Relaxed structures from a DFT study of one Mo atom on free-standing monolayer 1H-WSe2 with one Se vacancy in the upper face

They can include metastable forms and reference structures, such as a clean host or a free molecule. Learned potentials proposed many of the starting structures, and made any amorphous part.

A slab (MoSe53W27), relaxed in r2SCAN+rVV10:
81
Lattice="14.8463 8.5715 0 -14.8463 8.5715 0 0 0 17" pbc="T T F"
Se -0.003 0 6.673
Se -1.65 2.863 6.83
Se 1.645 2.864 6.83
Se -11.52 8.558 6.818
Se 11.515 8.558 6.818
Se -1.691 14.264 6.809
Se 1.686 14.264 6.809
Se -6.582 5.705 6.892
Se -3.295 5.704 6.896
Se -0.003 5.726 6.878
Se 3.29 5.705 6.896
Se 6.577 5.705 6.892
Se 9.858 5.691 6.859
Se -8.239 8.564 6.883
Se -4.943 8.563 6.903
Se -1.651 8.572 6.902
Se 1.646 8.572 6.902
Se 4.938 8.563 6.904
Se 8.234 8.564 6.883
Se -9.902 11.424 6.877
Se -6.607 11.413 6.892
Se -3.3 11.419 6.892
Se -0.003 11.428 6.884
Se 3.295 11.419 6.892
Se 6.602 11.413 6.892
Se 9.897 11.424 6.877
Se 4.983 14.262 6.859
W -13.26 9.46 8.432
W 13.255 9.459 8.432
W -0.003 15.314 8.391
W -3.287 3.777 8.539
W -0.002 3.795 8.509
W 3.282 3.777 8.539
W -11.529 6.664 8.488
W -8.243 6.657 8.546
W 8.238 6.657 8.546
W 11.524 6.664 8.488
W -9.91 9.516 8.528
W 9.905 9.516 8.528
W -4.956 12.377 8.548
W -1.645 12.405 8.534
W 1.64 12.405 8.534
W 4.95 12.377 8.548
W -4.94 6.654 8.566
W -1.646 6.658 8.56
W 1.641 6.658 8.56
W 4.935 6.654 8.566
W -6.602 9.513 8.562
W -3.299 9.524 8.569
W -0.003 9.531 8.564
W 3.293 9.524 8.569
W 6.597 9.513 8.562
W -8.259 12.369 8.555
W 8.254 12.369 8.555
Se -1.624 14.398 10.149
Se 1.619 14.398 10.148
Se -1.593 2.752 10.166
Se 1.588 2.753 10.166
Se -6.599 5.703 10.222
Se -3.285 5.677 10.22
Se -0.003 5.679 10.21
Se 3.28 5.677 10.22
Se 6.593 5.703 10.222
Se 9.904 5.719 10.195
Se -11.629 8.555 10.154
Se -8.272 8.563 10.211
Se -4.949 8.564 10.231
Se -1.648 8.567 10.23
Se 1.643 8.567 10.23
Se 4.944 8.564 10.231
Se 8.267 8.563 10.212
Se 11.624 8.554 10.154
Se -9.918 11.406 10.209
Se -6.603 11.423 10.22
Se 6.598 11.423 10.221
Se 9.913 11.406 10.209
Se -3.289 11.453 10.215
Se -0.003 11.46 10.212
Se 3.284 11.454 10.215
Se 4.937 14.291 10.195
Mo 0 17.005 10.327

A slab (MoSe53W27), relaxed in r2SCAN+rVV10:
81
Lattice="14.8463 8.5715 0 -14.8463 8.5715 0 0 0 17" pbc="T T F"
Se -0.001 0.015 6.673
Se -1.653 2.919 6.812
Se 1.651 2.919 6.812
Se -11.531 8.572 6.822
Se 11.529 8.572 6.822
Se -1.662 14.292 6.827
Se 1.66 14.292 6.827
Se -4.947 2.873 6.884
Se 4.945 2.873 6.884
Se -9.877 5.719 6.872
Se -6.594 5.732 6.901
Se -3.308 5.744 6.887
Se 3.306 5.744 6.887
Se 6.592 5.732 6.901
Se 9.874 5.719 6.872
Se -0.001 5.782 6.856
Se -8.257 8.592 6.9
Se -4.959 8.594 6.905
Se -1.659 8.608 6.89
Se 1.657 8.608 6.89
Se 4.957 8.594 6.905
Se 8.255 8.592 6.9
Se -6.61 11.441 6.901
Se -3.306 11.448 6.89
Se -0.001 11.448 6.874
Se 3.304 11.448 6.89
Se 6.608 11.441 6.901
W -1.569 0.946 8.408
W 1.567 0.946 8.408
W -0.001 15.34 8.439
W -3.287 3.82 8.531
W 3.285 3.82 8.531
W -0.001 3.852 8.484
W -11.554 6.675 8.503
W -1.65 6.695 8.545
W 1.648 6.695 8.545
W 11.552 6.675 8.503
W -9.937 9.54 8.542
W 9.935 9.54 8.542
W -1.641 12.415 8.533
W 1.638 12.415 8.532
W -6.588 3.825 8.563
W 6.586 3.825 8.563
W -8.255 6.683 8.558
W -4.948 6.686 8.567
W 4.946 6.686 8.567
W 8.253 6.683 8.558
W -6.612 9.541 8.571
W 6.61 9.541 8.571
W -3.304 9.553 8.564
W -0.001 9.554 8.552
W 3.302 9.553 8.564
W -4.954 12.402 8.556
W 4.952 12.402 8.556
Se -1.581 2.813 10.148
Se 1.579 2.813 10.148
Se -4.919 2.866 10.213
Se 4.917 2.866 10.213
Se -9.922 5.742 10.207
Se -6.601 5.732 10.228
Se -3.284 5.717 10.213
Se -0.001 5.726 10.192
Se 3.282 5.717 10.213
Se 6.598 5.732 10.228
Se 9.92 5.742 10.207
Se -11.679 8.569 10.162
Se -8.289 8.59 10.222
Se -4.953 8.594 10.233
Se -1.649 8.596 10.22
Se 1.647 8.596 10.22
Se 4.951 8.594 10.233
Se 8.287 8.59 10.222
Se 11.677 8.569 10.162
Se -6.605 11.451 10.23
Se -3.287 11.473 10.217
Se -0.001 11.469 10.209
Se 3.284 11.473 10.217
Se 6.603 11.451 10.23
Se -1.603 14.385 10.161
Se 1.601 14.385 10.161
Mo -0.001 0.138 10.327

A slab (MoSe53W27, net moment 2 μB), relaxed in r2SCAN+rVV10:
81
Lattice="14.8463 8.5715 0 -14.8463 8.5715 0 0 0 17" pbc="T T F"
Mo -0.001 15.145 5.828
Se -0.001 0.045 7.563
Se -1.696 14.24 7.717
Se 1.694 14.24 7.717
Se -4.957 2.863 7.827
Se -1.67 2.852 7.766
Se 1.667 2.852 7.766
Se 4.955 2.863 7.827
Se -9.881 5.72 7.809
Se -6.596 5.716 7.841
Se -3.306 5.71 7.833
Se -0.001 5.721 7.81
Se 3.303 5.71 7.833
Se 6.593 5.716 7.841
Se 9.879 5.72 7.809
Se -11.56 8.608 7.77
Se -8.249 8.577 7.83
Se -4.955 8.566 7.846
Se -1.657 8.563 7.833
Se 1.655 8.563 7.833
Se 4.953 8.566 7.846
Se 8.247 8.577 7.83
Se 11.558 8.608 7.77
Se -6.602 11.428 7.839
Se -3.312 11.411 7.819
Se -0.001 11.402 7.796
Se 3.309 11.411 7.819
Se 6.6 11.428 7.839
W -0.001 15.315 9.291
W -1.519 0.918 9.363
W 1.517 0.917 9.364
W -0.001 3.778 9.434
W -11.577 6.697 9.422
W 11.575 6.697 9.423
W -6.598 3.81 9.504
W -3.289 3.788 9.481
W 3.287 3.788 9.481
W 6.595 3.81 9.504
W -8.256 6.674 9.495
W -4.947 6.66 9.51
W -1.648 6.653 9.493
W 1.646 6.653 9.493
W 4.945 6.66 9.51
W 8.254 6.673 9.495
W -9.92 9.529 9.477
W -6.607 9.524 9.508
W -3.3 9.524 9.502
W -0.001 9.521 9.488
W 3.298 9.524 9.502
W 6.605 9.524 9.508
W 9.918 9.529 9.477
W -4.94 12.392 9.486
W -1.635 12.382 9.453
W 1.633 12.382 9.453
W 4.938 12.392 9.486
Se -1.572 14.383 11.044
Se 1.57 14.383 11.044
Se -1.587 2.756 11.098
Se 1.585 2.756 11.098
Se -9.951 5.747 11.128
Se -0.001 5.665 11.137
Se 9.949 5.747 11.128
Se -11.683 8.583 11.079
Se 11.681 8.583 11.079
Se -0.001 11.449 11.137
Se -3.276 11.457 11.146
Se 3.274 11.457 11.146
Se 4.929 2.845 11.157
Se -6.609 5.716 11.17
Se -3.285 5.685 11.162
Se 3.283 5.685 11.162
Se 6.607 5.716 11.17
Se -8.283 8.576 11.162
Se -4.95 8.573 11.172
Se -1.645 8.564 11.159
Se 1.643 8.564 11.159
Se 4.948 8.573 11.172
Se 8.281 8.576 11.162
Se -6.588 11.44 11.163
Se 6.586 11.44 11.163
Se 9.915 11.416 11.157

A slab (MoSe53W27, net moment 4 μB), relaxed in r2SCAN+rVV10:
81
Lattice="14.8463 8.5715 0 -14.8463 8.5715 0 0 0 17" pbc="T T F"
Mo -0.003 2.06 5.671
Se -0.001 17.14 7.725
Se -1.665 2.835 7.918
Se 1.664 2.836 7.917
Se -11.562 8.585 7.923
Se 11.56 8.585 7.923
Se -1.621 14.276 7.931
Se 1.619 14.276 7.931
Se 4.956 2.86 7.981
Se -6.602 5.714 7.997
Se -3.309 5.71 7.986
Se -0.001 5.719 7.96
Se 3.307 5.711 7.986
Se 6.6 5.715 7.998
Se -8.256 8.574 7.99
Se -4.953 8.57 8.003
Se -1.655 8.568 7.994
Se 1.652 8.569 7.995
Se 4.951 8.571 8.004
Se 8.254 8.574 7.99
Se -6.598 11.425 7.997
Se -3.296 11.424 7.989
Se -0.001 11.417 7.981
Se 3.294 11.425 7.989
Se 6.596 11.425 7.997
Se 9.889 11.431 7.982
Se -4.949 14.28 7.971
Se 4.947 14.281 7.971
W -1.524 0.889 9.515
W 1.522 0.89 9.515
W -0.002 15.363 9.531
W -3.297 3.79 9.644
W -0.001 3.773 9.583
W 3.296 3.791 9.643
W -1.65 6.65 9.647
W 1.648 6.65 9.647
W -9.931 9.526 9.634
W 9.929 9.526 9.635
W -1.636 12.394 9.638
W 1.633 12.394 9.637
W -3.26 15.251 9.593
W 3.258 15.251 9.593
W -8.265 6.668 9.651
W -4.949 6.66 9.664
W 4.947 6.661 9.664
W 8.263 6.668 9.651
W -6.609 9.522 9.664
W -3.299 9.526 9.663
W -0.002 9.521 9.656
W 3.297 9.527 9.663
W 6.607 9.522 9.665
W -8.249 12.378 9.659
W -4.939 12.386 9.652
W 4.937 12.387 9.652
W 8.247 12.377 9.659
Se -1.589 2.751 11.241
Se 1.588 2.752 11.241
Se -11.684 8.577 11.24
Se 11.682 8.576 11.241
Se -1.584 14.381 11.249
Se 1.581 14.381 11.249
Se -6.612 5.714 11.322
Se -3.288 5.686 11.318
Se -0.001 5.658 11.288
Se 3.286 5.687 11.318
Se 6.61 5.715 11.322
Se -8.289 8.573 11.314
Se -4.953 8.57 11.328
Se -1.648 8.556 11.319
Se 1.645 8.557 11.319
Se 4.95 8.571 11.329
Se 8.286 8.573 11.315
Se -9.916 11.416 11.315
Se -6.593 11.434 11.323
Se -0.001 11.442 11.313
Se 6.591 11.434 11.324
Se 9.914 11.415 11.315
Se -3.282 11.45 11.318
Se 3.28 11.451 11.318
Se -4.9 14.31 11.294
Se 4.898 14.311 11.294

A slab (MoSe53W27), relaxed in r2SCAN+rVV10:
81
Lattice="14.8463 8.5715 0 -14.8463 8.5715 0 0 0 17" pbc="T T F"
Se 14.836 8.568 6.674
Se -1.661 2.882 6.819
Se 1.639 2.894 6.81
Se -11.517 8.546 6.808
Se 11.533 8.564 6.83
Se -1.667 14.281 6.829
Se 1.669 14.262 6.815
Se 4.939 2.854 6.884
Se -6.59 5.712 6.889
Se -3.306 5.723 6.882
Se 3.298 5.712 6.893
Se 6.589 5.709 6.901
Se 9.879 5.705 6.878
Se -0.007 5.751 6.86
Se -8.247 8.574 6.889
Se -4.953 8.579 6.903
Se -1.659 8.587 6.892
Se 1.65 8.579 6.891
Se 4.95 8.563 6.903
Se 8.249 8.566 6.893
Se -6.608 11.426 6.901
Se -3.302 11.436 6.896
Se -0.007 11.429 6.878
Se 3.302 11.417 6.882
Se 6.606 11.413 6.889
Se 9.894 11.425 6.876
Se 4.98 14.261 6.856
W -1.575 0.926 8.434
W -13.271 9.478 8.393
W 0.018 15.318 8.427
W -3.296 3.8 8.528
W -0.017 3.821 8.49
W 3.272 3.786 8.534
W -8.25 6.661 8.545
W -1.654 6.673 8.546
W 1.641 6.667 8.548
W 11.55 6.673 8.509
W -9.928 9.514 8.531
W 9.921 9.523 8.537
W -1.639 12.408 8.539
W 1.643 12.391 8.527
W 4.952 12.375 8.544
W 3.304 15.219 8.486
W 6.584 3.802 8.563
W -4.947 6.666 8.56
W 4.94 6.658 8.568
W 8.248 6.662 8.559
W -6.609 9.523 8.567
W -3.302 9.536 8.566
W -0.003 9.533 8.555
W 3.298 9.525 8.561
W 6.605 9.516 8.564
W -4.953 12.386 8.559
W 8.253 12.376 8.552
Se -11.662 8.536 10.147
Se -4.931 2.849 10.207
Se -1.606 2.791 10.155
Se 1.557 2.769 10.151
Se 4.914 2.836 10.21
Se -6.602 5.711 10.218
Se -3.29 5.695 10.211
Se -0.009 5.698 10.196
Se 3.275 5.685 10.215
Se 6.595 5.708 10.229
Se 9.918 5.728 10.209
Se -8.283 8.566 10.213
Se -4.952 8.573 10.229
Se -1.65 8.575 10.222
Se 1.644 8.571 10.221
Se 4.947 8.569 10.229
Se 8.277 8.571 10.219
Se 11.653 8.571 10.166
Se -6.606 11.43 10.229
Se 3.288 11.448 10.21
Se 6.6 11.428 10.22
Se -3.285 11.458 10.22
Se 0.002 11.452 10.208
Se 4.932 14.287 10.192
Se -1.598 14.389 10.166
Se 1.618 14.36 10.152
Mo -14.726 8.616 10.326

A slab (MoSe53W27, net moment 2 μB), relaxed in r2SCAN+rVV10:
81
Lattice="14.8463 8.5715 0 -14.8463 8.5715 0 0 0 17" pbc="T T F"
Se -14.365 8.418 6.336
Se 11.124 8.52 6.609
Se 1.798 14.157 6.806
Se -1.623 14.403 6.843
Se 9.749 5.66 6.884
Se -11.347 8.544 6.85
Se -4.967 2.938 7.011
Se 1.575 2.889 7.046
Se 4.91 2.891 7.027
Se -9.804 5.673 6.955
Se -6.567 5.736 7.029
Se 6.527 5.719 7.044
Se -8.194 8.585 6.998
Se -4.935 8.599 7.017
Se -1.654 8.572 7.049
Se 8.134 8.59 7.011
Se -6.637 11.438 7.021
Se 0.004 11.434 6.964
Se 3.325 11.378 7.007
Se 6.598 11.413 7.034
Se -3.306 11.466 6.97
Se -3.28 5.701 7.08
Se -0.036 5.702 7.077
Se 3.254 5.689 7.089
Se 4.914 8.548 7.058
Se 1.639 8.56 7.051
Se -1.646 2.523 7.553
W 13.329 8.5 7.71
W -13.143 9.334 8.436
W 0.295 15.302 8.392
W -11.498 6.644 8.544
W 11.379 6.68 8.463
W -9.868 9.532 8.642
W 9.819 9.605 8.613
W -4.961 12.426 8.642
W 1.667 12.401 8.62
W -1.631 12.467 8.579
W -6.613 3.829 8.701
W 3.244 3.753 8.715
W 6.563 3.814 8.701
W -8.232 6.682 8.665
W -4.94 6.717 8.705
W 1.61 6.674 8.743
W 4.908 6.661 8.739
W 8.228 6.663 8.659
W -6.588 9.543 8.685
W 3.288 9.52 8.715
W 6.557 9.517 8.719
W -3.304 9.584 8.675
W -0.003 9.569 8.682
W 4.949 12.381 8.668
W -3.417 3.847 8.801
W -0.029 3.918 8.85
W -1.652 6.684 8.752
Mo -0.593 1.18 9.601
Se 11.802 8.69 9.956
Se -1.554 14.519 10.05
Se -11.582 8.521 10.219
Se -9.909 5.736 10.297
Se 9.932 5.767 10.308
Se -8.251 8.583 10.338
Se 8.27 8.572 10.334
Se -6.587 11.462 10.337
Se -3.257 11.544 10.289
Se -0.025 11.532 10.288
Se 3.276 11.467 10.335
Se 1.67 14.374 10.253
Se 1.531 2.623 10.367
Se -6.609 5.749 10.355
Se 3.255 5.668 10.394
Se 6.598 5.72 10.367
Se -3.35 5.792 10.421
Se -4.939 8.636 10.36
Se 1.622 8.618 10.38
Se 4.922 8.572 10.402
Se -1.663 8.65 10.357
Se -9.926 11.396 10.362
Se 6.569 11.447 10.362
Se 9.818 11.408 10.395
Se -0.003 5.816 10.476
Se -1.74 3.147 10.664

A slab (MoSe53W27, net moment 2 μB), relaxed in r2SCAN+rVV10:
81
Lattice="14.8463 8.5715 0 -14.8463 8.5715 0 0 0 17" pbc="T T F"
Se -14.721 8.518 6.65
Se -11.336 8.488 6.662
Se 1.835 14.176 6.67
Se -1.625 3.093 6.838
Se -9.747 5.643 6.813
Se 9.677 5.602 6.815
Se 0 5.976 6.826
Se 11.356 8.457 6.812
Se -4.892 2.843 6.901
Se 1.567 2.869 6.922
Se 4.892 2.863 6.895
Se -6.514 5.711 6.885
Se 3.238 5.721 6.928
Se 6.488 5.685 6.928
Se -3.265 5.818 6.921
Se 4.924 8.547 6.915
Se 8.179 8.515 6.915
Se -8.177 8.566 6.873
Se -4.921 8.626 6.915
Se -1.663 8.703 6.933
Se 1.648 8.659 6.928
Se -6.659 11.407 6.924
Se 3.349 11.398 6.875
Se 6.654 11.383 6.884
Se -3.318 11.504 6.93
Se -0.02 11.504 6.901
Se -1.684 14.388 6.922
W -11.419 6.611 8.429
W -12.936 9.213 8.359
W 0.413 15.215 8.368
Mo -0.402 1.698 8.477
W 11.148 6.538 8.548
W -8.185 6.649 8.524
W 13.158 8.122 8.463
W -9.882 9.481 8.51
W 1.707 12.42 8.515
W 5.008 12.361 8.525
W -6.554 3.797 8.551
W 3.238 3.793 8.562
W 6.523 3.778 8.588
W -3.303 3.894 8.568
W -0.069 4.228 8.558
W 8.151 6.592 8.59
W -4.92 6.725 8.577
W 4.873 6.66 8.602
W -1.618 6.809 8.596
W 1.623 6.756 8.597
W -6.593 9.517 8.58
W 3.318 9.55 8.582
W 6.572 9.496 8.575
W 9.833 9.503 8.559
W -3.315 9.617 8.604
W 0.003 9.632 8.592
W -5.028 12.383 8.594
W -1.653 12.478 8.565
Se 1.474 2.638 10.078
Se -1.54 14.587 10.072
Se -4.92 2.854 10.215
Se -1.648 2.984 10.228
Se -9.825 5.69 10.169
Se -6.563 5.711 10.214
Se -3.281 5.795 10.242
Se -11.492 8.45 10.189
Se -8.249 8.543 10.206
Se 8.198 8.54 10.236
Se 11.445 8.53 10.227
Se -9.984 11.368 10.22
Se 6.631 11.423 10.215
Se 3.336 11.472 10.209
Se 0.02 11.565 10.223
Se 1.797 14.332 10.193
Se 9.722 5.636 10.348
Se 3.222 5.68 10.256
Se 6.495 5.676 10.266
Se -4.943 8.612 10.264
Se 4.928 8.572 10.264
Se -1.654 8.704 10.269
Se 1.656 8.669 10.259
Se -6.665 11.398 10.257
Se -3.295 11.54 10.255
Se -0.005 5.924 10.35

A slab (MoSe53W27, net moment 2 μB), relaxed in r2SCAN+rVV10:
81
Lattice="14.8463 8.5715 0 -14.8463 8.5715 0 0 0 17" pbc="T T F"
Se -2.288 3.166 6.179
Se -14.77 8.545 7.11
Se 1.625 2.901 7.17
Se -9.902 5.721 7.343
Se -6.604 5.729 7.342
Se -3.285 5.832 7.292
Se -11.532 8.595 7.286
Se 9.791 11.356 7.285
Se -1.691 14.219 7.339
Se 1.642 14.257 7.296
Se 4.939 2.887 7.371
Se 6.598 5.716 7.395
Se 0.088 5.816 7.356
Se 3.314 5.752 7.407
Se 8.252 8.533 7.373
Se 11.632 8.512 7.446
Se -8.259 8.586 7.356
Se -4.955 8.598 7.363
Se -1.626 8.614 7.38
Se 1.685 8.623 7.392
Se 4.96 8.577 7.395
Se -6.61 11.418 7.381
Se -3.303 11.422 7.385
Se 0.009 11.427 7.381
Se 3.313 11.434 7.369
Se 6.581 11.421 7.362
Se -4.983 14.241 7.367
Mo -0.868 2.232 7.783
W -3.3 3.792 8.767
W 1.6 0.985 8.853
W -0.054 15.26 8.924
W -6.597 3.809 8.998
W 3.264 3.802 9.036
W -11.59 6.696 8.966
W -8.259 6.678 9.011
W -4.938 6.68 9.001
W -1.607 6.679 9.003
W -9.931 9.534 9.008
W -6.615 9.513 9.04
W -3.306 9.529 9.043
W 6.615 9.522 9.043
W 9.902 9.512 9.008
W -8.25 12.378 9.048
W -1.642 12.369 9.046
W 1.659 12.393 9.023
W 4.949 12.4 9.027
W 0.311 4.023 9.094
W 8.258 6.644 9.061
W 4.964 6.677 9.069
W 1.686 6.75 9.079
W 0.025 9.547 9.06
W 3.325 9.561 9.064
W -4.965 12.358 9.055
W -3.36 15.144 9.058
W 13.366 8.828 9.235
Se -1.512 2.689 10.187
Se -4.856 2.881 10.58
Se -3.259 5.608 10.567
Se -11.683 8.592 10.605
Se 1.585 14.374 10.634
Se 1.663 2.747 10.743
Se 4.923 2.856 10.691
Se -6.588 5.715 10.664
Se 3.311 5.706 10.722
Se 6.603 5.704 10.728
Se -9.937 5.757 10.661
Se -4.952 8.548 10.699
Se -8.294 8.569 10.689
Se -1.652 8.568 10.693
Se 1.682 8.638 10.749
Se 4.976 8.593 10.727
Se 8.273 8.58 10.706
Se -6.615 11.4 10.718
Se -3.294 11.422 10.72
Se 0.021 11.453 10.716
Se 3.312 11.482 10.715
Se 6.62 11.452 10.687
Se -4.979 14.23 10.747
Se -1.62 14.325 10.693
Se 0.015 5.83 10.789
Se 11.507 8.481 10.821

A slab (MoSe53W27, net moment 2 μB), relaxed in r2SCAN+rVV10:
81
Lattice="14.8463 8.5715 0 -14.8463 8.5715 0 0 0 17" pbc="T T F"
Se -2.341 2.693 6.472
Se 2.338 2.692 6.474
Se -0.001 0.164 6.582
Mo -0.002 2.829 6.91
Se -11.373 8.481 6.852
Se 11.371 8.481 6.852
Se -1.617 14.33 6.91
Se 1.615 14.33 6.91
Se -3.326 5.729 7.021
Se 3.324 5.729 7.02
Se -1.646 8.53 7.05
Se 1.644 8.53 7.05
Se -8.175 8.56 7.022
Se -4.933 8.573 7.049
Se 4.931 8.572 7.049
Se 8.173 8.56 7.021
Se -9.701 11.444 7.021
Se -3.28 11.435 7.011
Se -0.001 11.419 6.983
Se 3.278 11.435 7.011
Se 9.698 11.444 7.021
Se -4.996 14.253 6.991
Se 4.994 14.253 6.991
Se -0.001 5.52 7.071
Se -6.605 5.717 7.052
Se 6.603 5.717 7.052
Se -6.547 11.417 7.051
Se 6.545 11.416 7.051
W -13.101 9.539 8.284
W 13.099 9.543 8.283
W -0.001 15.531 8.456
W -3.388 3.776 8.602
W 3.386 3.776 8.603
W -11.547 6.671 8.574
W 11.545 6.672 8.574
W -9.859 9.509 8.637
W 9.857 9.509 8.637
W -1.616 12.437 8.628
W 1.614 12.437 8.628
W -1.653 6.605 8.717
W 1.651 6.606 8.717
W -8.252 6.672 8.698
W -4.95 6.666 8.715
W 4.947 6.665 8.714
W 8.25 6.672 8.698
W -6.571 9.52 8.723
W -3.285 9.542 8.697
W -0.001 9.53 8.685
W 3.283 9.542 8.697
W 6.569 9.52 8.723
W -8.169 12.389 8.73
W -4.913 12.39 8.695
W 4.911 12.39 8.694
W 8.167 12.389 8.73
W -0.001 3.867 8.992
Se -1.738 2.674 10.232
Se 1.735 2.673 10.231
Se -11.668 8.588 10.179
Se 11.666 8.589 10.179
Se -1.544 14.479 10.192
Se 1.542 14.479 10.192
Se -3.31 5.645 10.347
Se 3.308 5.645 10.347
Se -9.962 5.75 10.325
Se 9.96 5.75 10.325
Se -1.648 8.57 10.349
Se 1.646 8.57 10.348
Se -9.867 11.404 10.325
Se 9.865 11.405 10.325
Se -3.23 11.485 10.34
Se -0.001 11.485 10.315
Se 3.228 11.485 10.34
Se -6.619 5.73 10.387
Se 6.616 5.73 10.387
Se -8.267 8.576 10.362
Se -4.916 8.575 10.381
Se 4.913 8.575 10.381
Se 8.265 8.576 10.362
Se -6.535 11.431 10.393
Se 6.533 11.431 10.393
Se -0.001 5.859 10.528

A slab (MoSe53W27, net moment 2 μB), relaxed in r2SCAN+rVV10:
81
Lattice="14.8463 8.5715 0 -14.8463 8.5715 0 0 0 17" pbc="T T F"
Se 0.067 0.377 6.472
Se 1.73 3.282 6.548
Se -1.683 2.95 6.789
Se -0.024 5.879 6.842
Se -11.497 8.56 6.8
Se 4.995 2.886 6.859
Se -3.327 5.733 6.913
Se 6.625 5.733 6.921
Se 3.369 5.881 6.858
Se 11.631 8.516 6.914
Se -8.259 8.554 6.93
Se -1.693 8.602 6.945
Se 1.659 8.643 6.929
Se 5.002 8.626 6.943
Se 8.299 8.565 6.949
Se -6.61 11.4 6.95
Se 9.915 11.394 6.939
Se -1.781 14.096 6.901
Se 4.988 14.23 6.904
Se -6.601 5.687 6.956
Se -4.997 8.534 6.962
Se -3.385 11.336 6.964
Se -0.036 11.404 7.016
Se 3.311 11.43 6.964
Se 6.621 11.422 6.97
Se -4.961 14.25 6.985
Se 1.601 14.255 6.982
W 1.716 1.471 8.162
W -1.478 1.021 8.371
W 0.039 3.913 8.403
Mo 0.943 16.373 8.446
W 3.327 3.938 8.461
W 1.67 6.721 8.542
W -9.95 9.547 8.521
W -3.263 3.815 8.556
W 6.585 3.818 8.58
W -8.27 6.647 8.61
W -4.96 6.634 8.619
W -1.674 6.69 8.574
W 4.988 6.715 8.585
W 8.239 6.667 8.616
W -6.646 9.497 8.623
W -3.363 9.465 8.644
W -0.021 9.495 8.63
W 3.332 9.532 8.619
W 6.655 9.523 8.627
W 9.985 9.482 8.595
W -4.989 12.325 8.643
W 4.961 12.38 8.637
W 8.28 12.359 8.621
W -3.26 15.147 8.636
W 3.398 15.15 8.594
W -1.793 12.243 8.679
W 1.676 12.304 8.672
W -0.282 14.601 8.79
Se -1.494 2.821 10.109
Se 1.647 2.986 10.097
Se -11.848 8.648 10.052
Se -4.868 2.824 10.25
Se 4.88 2.879 10.184
Se 0.013 5.723 10.173
Se 3.314 5.757 10.208
Se -8.359 8.58 10.249
Se 11.812 8.588 10.154
Se -9.873 5.708 10.327
Se -6.604 5.693 10.282
Se -3.273 5.679 10.258
Se 6.587 5.71 10.268
Se 9.857 5.702 10.278
Se -5.017 8.514 10.302
Se -1.674 8.529 10.292
Se 1.666 8.555 10.267
Se 4.993 8.58 10.283
Se 8.33 8.566 10.283
Se -6.669 11.407 10.287
Se -0.024 11.353 10.318
Se 3.333 11.39 10.323
Se 6.636 11.42 10.293
Se -3.418 11.309 10.353
Se 1.685 14.199 10.366
Se -1.895 14.101 10.528

A slab (MoSe53W27, net moment 2 μB), relaxed in r2SCAN+rVV10:
81
Lattice="14.8463 8.5715 0 -14.8463 8.5715 0 0 0 17" pbc="T T F"
Mo -0.004 3.756 5.976
Se -0.001 17.135 7.432
Se -1.759 2.776 7.562
Se 1.756 2.777 7.561
Se -0.001 5.777 7.64
Se -11.508 8.546 7.59
Se 11.507 8.546 7.59
Se -1.62 14.282 7.644
Se 1.618 14.283 7.644
Se -6.605 5.708 7.688
Se -3.318 5.717 7.659
Se 3.316 5.717 7.659
Se 6.603 5.708 7.688
Se -8.238 8.563 7.681
Se -4.948 8.573 7.7
Se -1.659 8.587 7.69
Se 1.657 8.587 7.69
Se 4.946 8.573 7.7
Se 8.236 8.563 7.681
Se -9.861 11.421 7.663
Se -6.589 11.417 7.693
Se -3.292 11.43 7.693
Se -0.001 11.425 7.691
Se 3.29 11.43 7.693
Se 6.587 11.417 7.693
Se 9.859 11.421 7.663
Se -4.961 14.263 7.667
Se 4.958 14.263 7.667
W -0.001 3.726 9.216
W -13.242 9.395 9.174
W 13.24 9.394 9.175
W -0.002 15.405 9.241
W -3.314 3.794 9.3
W 3.312 3.794 9.299
W -11.561 6.673 9.289
W -8.258 6.66 9.346
W -1.671 6.654 9.329
W 1.669 6.654 9.329
W 8.256 6.66 9.346
W 11.558 6.673 9.29
W -9.918 9.511 9.319
W 9.916 9.511 9.319
W -1.636 12.399 9.345
W 1.634 12.399 9.345
W -4.947 6.654 9.35
W 4.945 6.654 9.35
W -6.604 9.516 9.361
W -3.297 9.528 9.365
W -0.001 9.519 9.358
W 3.295 9.529 9.365
W 6.602 9.516 9.361
W -8.242 12.371 9.35
W -4.943 12.378 9.355
W 4.94 12.378 9.355
W 8.24 12.371 9.35
Se -1.599 2.719 10.867
Se 1.597 2.719 10.868
Se -0.001 5.614 10.923
Se -11.654 8.558 10.948
Se 11.652 8.558 10.949
Se -6.605 5.707 11.015
Se -3.288 5.67 11
Se 3.286 5.67 11
Se 6.603 5.707 11.015
Se -1.648 8.546 11.017
Se 1.646 8.546 11.017
Se -8.283 8.566 11.009
Se -4.949 8.559 11.024
Se 4.947 8.559 11.024
Se 8.281 8.566 11.009
Se -9.921 11.41 10.992
Se -6.596 11.425 11.024
Se -0.001 11.444 11.019
Se 6.594 11.425 11.024
Se 9.919 11.41 10.992
Se -3.282 11.45 11.024
Se 3.28 11.45 11.024
Se -4.914 14.3 10.996
Se 4.912 14.3 10.996
Se -1.589 14.4 10.951
Se 1.587 14.4 10.951
